Relaxed surfaces of ScTi (P-6m2)

Miller indices refer to the conventional cell with roughly a = 3.1 Å, c = 4.9 Å. A slab's termination, or an adsorbate's site, needn't be the most stable one. Unless it was free, the lattice is the bulk crystal's, which may come from another functional.

A (10-11) slab (10 Sc and 10 Ti atoms), relaxed in r2SCAN with the first 4 atoms held:
20
Lattice="5.8135 0 0 1.6225 6.0972 0 0 0 24.7462" pbc="T T F"
Sc 2.568 2.725 12.164
Sc 3.38 5.774 12.164
Ti 4.664 0.559 12.582
Ti 5.475 3.608 12.582
Sc 5.047 2.012 7.402
Sc 5.858 5.06 7.402
Ti 2.009 2.92 8.182
Ti 2.821 5.968 8.182
Sc 3.446 0.843 9.818
Sc 4.257 3.891 9.818
Ti 0.461 1.678 10.199
Ti 1.272 4.727 10.199
Sc 0.886 1.563 14.581
Sc 1.698 4.611 14.581
Ti 3.851 2.389 14.928
Ti 4.662 5.437 14.928
Sc 5.052 0.39 17.032
Ti 2.286 1.334 17.017
Sc 5.863 3.439 17.032
Ti 3.097 4.383 17.017

A (10-10) slab (6 Sc and 6 Ti atoms, net moment 0.5 μB), relaxed in r2SCAN with the first 4 atoms held:
12
Lattice="3.0713 0 0 0 4.9361 0 0 0 29.6549" pbc="T T F"
Sc 1.536 0 12.961
Ti 0 2.468 13.938
Sc 0 0 15.717
Ti 1.536 2.468 16.693
Sc 1.536 0 7.379
Ti 0 2.468 8.644
Sc 0 0 10.149
Ti 1.536 2.468 11.198
Sc 1.536 0 18.505
Ti 0 2.468 19.445
Sc 0 0 21.229
Ti 1.536 2.468 21.901

A (10-12) slab (6 Sc and 6 Ti atoms, net moment 0.4 μB), relaxed in r2SCAN with the first 4 atoms held:
12
Lattice="3.0713 0 0 0 7.3987 0 0 0 24.7438" pbc="T T F"
Sc 0 3.315 11.127
Ti 0 6.287 11.778
Sc 1.536 1.262 12.965
Ti 1.536 4.234 13.617
Sc 0 0.114 7.473
Ti 0 2.828 8.258
Sc 1.536 5.395 9.295
Ti 1.536 0.896 9.882
Sc 0 6.604 14.936
Ti 0 2.25 15.271
Sc 1.536 4.294 16.694
Ti 1.536 0.774 17.045

A (20-21) slab (16 Sc and 16 Ti atoms), relaxed in r2SCAN with the first 16 atoms held:
32
Lattice="6.3094 0 0 -1.495 10.2301 0 0 0 24.1499" pbc="T T F"
Ti 0.245 9.025 10.039
Ti 3.4 9.025 10.039
Sc 0.14 1.403 10.228
Sc 3.294 1.403 10.228
Ti 0.245 4.261 11.333
Ti 3.4 4.261 11.333
Sc 1.799 6.87 11.522
Sc 4.954 6.87 11.522
Ti -1.25 9.728 12.628
Ti 1.905 9.728 12.628
Sc 1.799 2.107 12.816
Sc 4.954 2.107 12.816
Ti 1.905 4.965 13.922
Ti 5.059 4.965 13.922
Sc 0.304 7.574 14.111
Sc 3.459 7.574 14.111
Sc 1.623 0.834 7.611
Sc 4.777 0.834 7.611
Ti 1.728 8.575 7.787
Ti 4.882 8.575 7.787
Sc 0.176 6.167 8.874
Sc 3.331 6.167 8.874
Ti 1.769 3.566 9.083
Ti 4.924 3.566 9.083
Ti 1.88 0.146 14.95
Ti 5.035 0.146 14.95
Sc 0.25 2.743 15.564
Sc 3.404 2.743 15.564
Ti 0.498 5.74 16.236
Ti 3.653 5.74 16.236
Sc -1.2 8.488 16.691
Sc 1.955 8.488 16.691

A (20-23) slab (22 Sc and 22 Ti atoms), relaxed in r2SCAN with the first 16 atoms held:
44
Lattice="6.3094 0 0 1.8244 12.7372 0 0 0 25.4483" pbc="T T F"
Sc 1.799 5.077 10.721
Sc 4.954 5.077 10.721
Ti 3.4 2.617 11.609
Ti 6.554 2.617 11.609
Sc 1.964 12.293 11.76
Sc 5.119 12.293 11.76
Ti 3.564 9.833 12.648
Ti 6.719 9.833 12.648
Sc 3.459 6.772 12.8
Sc 6.614 6.772 12.8
Ti 1.905 4.312 13.688
Ti 5.059 4.312 13.688
Sc 1.799 1.251 13.84
Sc 4.954 1.251 13.84
Ti 2.069 11.528 14.728
Ti 5.224 11.528 14.728
Sc 1.814 9.004 7.583
Sc 4.969 9.004 7.583
Ti 1.905 12.561 7.792
Ti 5.06 12.561 7.792
Sc 3.322 3.208 8.567
Sc 6.477 3.208 8.567
Ti 3.412 6.671 8.698
Ti 6.566 6.671 8.698
Sc 3.44 10.678 9.618
Sc 6.595 10.678 9.618
Ti 1.779 0.995 9.723
Ti 4.933 0.995 9.723
Ti 1.91 8.21 10.531
Ti 5.065 8.21 10.531
Sc 1.954 8.519 14.905
Sc 5.109 8.519 14.905
Ti 3.554 5.943 15.805
Ti 6.709 5.943 15.805
Sc 3.461 3.002 15.877
Sc 6.616 3.002 15.877
Ti 1.989 0.403 16.589
Ti 5.144 0.403 16.589
Sc 3.575 10.241 17.067
Sc 6.73 10.241 17.067
Ti 2.13 7.568 17.618
Ti 5.284 7.568 17.618
Sc 1.885 4.743 17.986
Sc 5.04 4.743 17.986

A (21-30) slab (12 Sc and 12 Ti atoms, net moment 0.9 μB), relaxed in r2SCAN with the first 8 atoms held:
24
Lattice="4.9361 0 0 0 8.2527 0 0 0 26.48" pbc="T T F"
Ti 2.468 3.171 11.552
Sc 0 1.376 11.851
Ti 2.468 6.154 12.578
Sc 0 4.359 12.877
Ti 2.468 0.885 13.603
Sc 0 7.342 13.902
Ti 2.468 3.868 14.629
Sc 0 2.073 14.928
Sc 0 5.454 7.714
Sc 0 0.724 8.566
Ti 2.468 7.296 8.612
Ti 2.468 2.597 8.652
Ti 2.468 5.137 9.629
Sc 0 3.566 9.914
Ti 2.468 0.467 10.638
Sc 0 6.699 10.566
Ti 2.468 6.724 15.605
Sc 0 4.917 16.062
Ti 2.468 1.482 16.469
Sc 0 7.91 16.906
Ti 2.468 4.416 17.57
Sc 0 2.397 18.216
Ti 2.468 7.449 18.355
Sc 0 5.62 19.09
